Relaxed crystal structures

Fe3Ni (P4/mmm), relaxed in r2SCAN:
{"group": "P4/mmm", "cell": {"a": 2.497, "c": 7.42}, "sites": [["Ni", "1a", 0, 0, 0], ["Fe", "2h", 0.5, 0.5, 0.2377], ["Fe", "1b", 0, 0, 0.5]]}

Fe3Rh (I4/mmm), relaxed in revTPSS:
{"group": "I4/mmm", "cell": {"a": 3.551, "c": 7.482}, "sites": [["Fe", "2a", 0, 0, 0], ["Fe", "4d", 0, 0.5, 0.25], ["Rh", "2b", 0, 0, 0.5]]}

Fe3Cu (Fm-3m), relaxed in revTPSS:
{"group": "Fm-3m", "cell": {"a": 5.654}, "sites": [["Fe", "4a", 0, 0, 0], ["Fe", "8c", 0.25, 0.25, 0.25], ["Cu", "4b", 0.5, 0.5, 0.5]]}

Fe3Ni (P4/mmm), relaxed in r2SCAN:
{"group": "P4/mmm", "cell": {"a": 3.986, "c": 2.908}, "sites": [["Fe", "1a", 0, 0, 0], ["Fe", "2e", 0, 0.5, 0.5], ["Ni", "1c", 0.5, 0.5, 0]]}

Fe3Pt (Immm), relaxed in r2SCAN:
{"group": "Immm", "cell": {"a": 2.898, "b": 4.234, "c": 8.409}, "sites": [["Fe", "2a", 0, 0, 0], ["Fe", "4j", 0.5, 0, 0.2413], ["Pt", "2c", 0.5, 0.5, 0]]}
